Relaxed surfaces of La6Sb5Ag (Cmcm)

Miller indices refer to the conventional cell with roughly a = 4.6 Å, b = 77.9 Å, c = 4.6 Å. A slab's termination, or an adsorbate's site, needn't be the most stable one. Unless it was free, the lattice is the bulk crystal's, which may come from another functional.

A (010) slab (2 Ag, 12 La and 10 Sb atoms), relaxed in r2SCAN with the first 16 atoms held:
24
Lattice="4.5869 0 0 0 4.6444 0 0 0 51.4394" pbc="T T F"
La 2.293 1.161 14.135
Sb 0 3.483 14.084
Sb 2.293 1.161 17.328
La 0 3.483 17.407
Sb 0 3.483 20.639
La 2.293 1.161 20.661
Sb 2.293 1.161 23.92
La 0 3.483 23.938
La 2.293 1.161 27.212
Sb 0 3.483 27.209
Sb 2.293 1.161 30.494
La 0 3.483 30.492
La 2.293 1.161 33.765
Sb 0 3.483 33.784
La 0 3.483 37.043
Sb 2.293 1.161 37.065
La 0 1.161 7.91
Ag 2.293 3.483 8.511
Ag 2.293 1.161 10.194
La 0 3.483 10.923
La 2.293 1.161 40.348
Sb 0 3.483 40.331
La 0 3.483 43.524
Sb 2.293 1.161 43.658

A (010) slab (2 Ag, 12 La and 10 Sb atoms), relaxed in r2SCAN:
24
Lattice="4.5869 0 0 0 4.6444 0 0 0 51.3157" pbc="T T F"
Sb 2.293 1.161 7.781
La 0 3.483 7.918
La 2.293 1.161 11.081
Sb 0 3.483 11.113
Sb 2.293 1.161 14.376
La 0 3.483 14.376
La 2.293 1.161 17.62
Sb 0 3.483 17.693
Sb 2.293 1.161 20.938
La 0 3.483 20.889
La 2.293 1.161 24.09
Ag 0 3.483 24.772
Ag 0 1.161 26.544
La 2.293 3.483 27.226
La 0 1.161 30.427
Sb 2.293 3.483 30.378
Sb 0 1.161 33.623
La 2.293 3.483 33.695
La 0 1.161 36.939
Sb 2.293 3.483 36.94
Sb 0 1.161 40.203
La 2.293 3.483 40.235
La 0 1.161 43.398
Sb 2.293 3.483 43.534

A (111) slab (8 Ag, 48 La and 40 Sb atoms), relaxed in r2SCAN:
96
Lattice="6.5276 0 0 1.6116 38.9895 0 0 0 26.9782" pbc="T T F"
Sb 3.974 4.804 8.063
Sb 0.743 8.059 8.166
La 0.704 4.912 8.281
La 4.006 8.129 8.341
Sb 4.042 11.344 8.266
Ag 0.453 1.067 8.426
La 0.777 11.373 8.425
Sb 0.804 14.61 8.371
La 3.711 1.716 8.487
La 4.068 14.626 8.522
Sb 4.091 17.881 8.473
La 0.828 17.881 8.62
Sb 7.376 21.148 8.573
La 4.113 21.139 8.72
Sb 4.131 24.42 8.675
La 7.396 24.395 8.823
Sb 7.411 27.686 8.767
La 4.149 27.652 8.925
Sb 4.154 30.978 8.88
La 7.42 30.896 9.04
Sb 7.42 34.222 8.962
La 4.158 34.125 9.165
Ag 3.937 38.107 9.642
La 7.293 37.307 9.656
Ag 4.009 0.91 11.346
La 0.643 1.592 11.379
Sb 0.736 4.769 11.432
La 3.993 4.777 11.403
La 0.759 8.038 11.493
Sb 4.022 7.985 11.513
Sb 0.786 11.265 11.615
La 4.049 11.27 11.583
La 0.81 14.528 11.681
Sb 4.074 14.517 11.713
Sb 0.832 17.78 11.815
La 4.096 17.781 11.78
Sb 4.118 21.038 11.914
La 7.381 21.04 11.88
La 4.138 24.293 11.981
Sb 7.402 24.302 12.015
Sb 4.157 27.554 12.115
La 7.42 27.552 12.082
La 4.173 30.782 12.191
Sb 7.436 30.836 12.22
Sb 4.186 34.047 12.322
La 7.451 34.044 12.295
La 4.215 37.203 12.571
Ag 7.383 37.934 12.644
Ag 0.838 0.782 14.334
La 4.005 1.513 14.407
La 0.769 4.673 14.683
Sb 4.034 4.669 14.656
Sb 0.785 7.88 14.759
La 4.048 7.935 14.787
La 0.8 11.164 14.896
Sb 4.064 11.162 14.863
Sb 0.819 14.414 14.963
La 4.082 14.424 14.997
La 0.839 17.676 15.099
Sb 4.103 17.678 15.064
La 4.124 20.935 15.198
Sb 7.388 20.936 15.163
Sb 4.147 24.199 15.265
La 7.411 24.188 15.297
La 4.172 27.446 15.395
Sb 7.435 27.452 15.364
Sb 4.198 30.732 15.465
La 7.462 30.678 15.485
Sb 7.485 33.947 15.547
La 4.228 33.939 15.575
La 7.577 37.125 15.599
Ag 4.211 37.806 15.633
Ag 4.283 0.61 17.336
La 0.928 1.409 17.322
La 4.062 4.591 17.813
La 0.8 7.82 17.939
Sb 0.8 4.494 18.016
Sb 4.067 7.738 18.098
La 4.072 11.065 18.053
Sb 0.81 11.031 18.211
La 0.824 14.322 18.156
Sb 4.089 14.297 18.303
La 4.107 17.577 18.258
Sb 0.844 17.568 18.405
La 0.865 20.836 18.358
Sb 4.13 20.835 18.505
La 4.152 24.091 18.456
La 4.509 37.001 18.491
Sb 7.416 24.106 18.607
La 7.443 27.344 18.553
La 4.214 30.587 18.637
Ag 7.767 37.649 18.552
Sb 4.178 27.372 18.712
La 7.517 33.804 18.698
Sb 7.477 30.657 18.812
Sb 4.246 33.912 18.915

A (131) slab (8 Ag, 48 La and 40 Sb atoms), relaxed in r2SCAN with the first 36 atoms held:
96
Lattice="6.5276 0 0 -1.6929 39.2617 0 0 0 29.5136" pbc="T T F"
La 0.785 11.504 12.355
Sb 4.049 11.482 12.352
La 4.009 37.821 12.373
Ag 0.745 38.484 12.456
Sb 0.785 14.737 12.761
La 4.049 14.756 12.763
La 0.785 18.004 13.172
Sb 4.049 18.001 13.171
Sb 0.785 21.26 13.581
La 4.049 21.258 13.581
La 0.785 24.506 13.989
Sb 4.049 24.524 13.991
Ag 4.09 0.778 14.296
La 0.826 1.44 14.379
Sb 0.785 27.78 14.4
La 4.049 27.758 14.397
Sb 0.826 4.572 14.773
La 4.09 4.622 14.779
La 0.785 30.986 14.803
Sb 4.049 31.064 14.813
Sb 4.09 7.791 15.177
La 0.826 7.868 15.187
La 4.049 34.233 15.211
Sb 0.785 34.283 15.217
Sb 0.826 11.075 15.59
La 4.09 11.097 15.593
La 0.785 37.415 15.611
Ag 4.049 38.077 15.694
La 0.826 14.349 16.002
Sb 4.09 14.33 15.999
Sb 0.826 17.594 16.409
La 4.09 17.597 16.41
La 0.826 20.851 16.819
Sb 4.09 20.854 16.819
Sb 0.826 24.117 17.229
La 4.09 24.099 17.227
Sb 0.673 5.435 8.224
Ag 3.546 1.69 8.341
La 0.348 2.337 8.391
La 3.928 5.509 8.448
Sb 3.987 8.654 8.634
La 0.725 8.714 8.814
Sb 0.763 11.921 9.051
La 4.027 11.933 9.202
Sb 4.039 15.166 9.472
La 0.444 38.242 9.501
Ag 3.676 39.037 9.478
La 0.776 15.169 9.609
Sb 0.782 18.421 9.882
La 4.045 18.409 10.014
Sb 4.048 21.674 10.293
La 0.784 21.654 10.422
Sb 0.784 24.929 10.698
La 4.047 24.896 10.83
Sb 4.046 28.182 11.105
Ag 0.695 1.272 11.219
La 0.782 28.135 11.243
La 3.856 1.923 11.327
Sb 0.779 31.443 11.493
La 0.726 5.056 11.555
Sb 3.999 5.076 11.567
La 4.044 31.363 11.645
La 4.029 8.299 11.943
Sb 4.042 34.681 11.874
Sb 0.764 8.242 11.953
La 0.773 34.561 12.075
La 4.263 1.206 17.335
Ag 1.027 0.506 17.384
Sb 4.075 27.366 17.634
La 0.811 27.355 17.659
La 0.853 4.318 17.934
Sb 0.819 30.649 18.031
La 4.082 30.584 18.041
Sb 4.113 4.239 18.122
La 4.102 7.519 18.338
Sb 0.839 7.424 18.479
La 0.844 33.85 18.527
Sb 4.1 33.935 18.489
La 4.51 37.088 18.51
Ag 1.248 37.724 18.545
La 0.83 10.73 18.752
Sb 4.094 10.69 18.892
La 4.091 13.964 19.161
Sb 0.827 13.93 19.289
La 0.826 17.199 19.568
Sb 4.089 17.179 19.698
La 4.088 20.435 19.975
Sb 0.824 20.428 20.104
La 0.822 23.674 20.382
Sb 4.085 23.665 20.517
La 4.081 26.885 20.784
Sb 0.817 26.92 20.932
La 0.819 30.153 21.186
Sb 4.082 30.116 21.339
La 4.086 33.187 21.585
Sb 0.813 33.389 21.692

A (151) slab (8 Ag, 48 La and 40 Sb atoms), relaxed in r2SCAN with the first 52 atoms held:
96
Lattice="6.5276 0 0 1.5303 39.8005 0 0 0 31.2773" pbc="T T F"
La 0.623 14.225 12.362
Sb 3.887 14.203 12.358
Sb 3.846 30.95 12.531
La 7.11 30.928 12.526
La 3.887 17.432 13.034
Sb 7.151 17.415 13.031
La 3.846 34.113 13.193
Sb 7.11 34.189 13.209
Ag 3.927 3.376 13.425
La 0.664 4.03 13.562
Sb 3.887 20.634 13.705
La 7.151 20.637 13.705
La 7.11 37.315 13.864
Sb 3.846 37.365 13.875
Sb 0.664 7.119 14.208
La 3.927 7.168 14.219
La 3.887 23.847 14.378
Sb 7.151 23.849 14.378
La 2.316 0.653 14.522
Ag 5.58 1.307 14.658
Sb 3.927 10.294 14.874
La 0.664 10.371 14.89
La 7.151 27.051 15.049
Sb 3.887 27.069 15.053
Sb 0.664 13.534 15.552
La 3.927 13.556 15.557
La 3.887 30.259 15.721
Sb 7.151 30.281 15.725
Sb 3.927 16.746 16.225
La 0.664 16.763 16.228
La 7.151 33.444 16.388
Sb 3.887 33.52 16.404
Ag 0.704 2.707 16.619
La 3.968 3.361 16.756
La 3.927 19.968 16.9
Sb 7.191 19.965 16.899
La 3.887 36.646 17.058
Sb 7.151 36.696 17.069
Sb 3.968 6.45 17.403
La 0.704 6.499 17.413
Sb 3.927 23.18 17.572
La 7.191 23.178 17.572
La 7.151 39.785 17.716
Ag 2.356 0.638 17.853
Sb 0.704 9.625 18.068
La 3.968 9.702 18.084
La 3.927 26.382 18.243
Sb 7.191 26.4 18.247
Sb 3.968 12.865 18.746
La 0.704 12.887 18.751
Sb 3.927 29.612 18.919
La 7.191 29.59 18.915
Sb 0.625 8.551 7.824
La 3.882 8.751 7.941
Sb 3.887 11.786 8.448
La 0.622 11.737 8.599
Sb 0.624 14.933 9.125
La 3.887 14.956 9.266
Sb 3.887 18.145 9.794
La 7.15 18.121 9.927
Sb 7.149 21.34 10.466
Ag 0.249 3.972 10.593
La 3.885 21.317 10.596
La 3.582 4.623 10.706
La 0.598 7.819 10.941
Sb 3.87 7.76 10.965
Sb 3.881 24.547 11.137
La 7.145 24.512 11.265
Ag 2.073 1.968 11.604
La 5.338 1.222 11.665
Sb 0.625 10.973 11.696
La 3.889 11.043 11.701
Sb 7.135 27.767 11.79
La 3.871 27.702 11.938
La 3.943 16.113 19.34
Sb 0.679 16.048 19.487
La 0.945 2.792 19.612
La 3.925 32.772 19.576
Sb 7.19 32.841 19.581
Ag 4.211 2.046 19.673
La 7.197 19.302 20.012
Sb 3.933 19.268 20.14
La 7.216 35.995 20.336
Sb 3.944 36.055 20.312
La 4.233 39.192 20.571
Ag 6.035 0.042 20.684
La 3.929 22.497 20.682
Sb 7.193 22.474 20.812
La 7.192 25.693 21.35
Sb 3.927 25.67 21.484
La 3.927 28.858 22.011
Sb 7.191 28.881 22.152
La 7.192 32.078 22.678
Sb 3.927 32.028 22.83
La 3.932 35.063 23.336
Sb 7.189 35.264 23.453
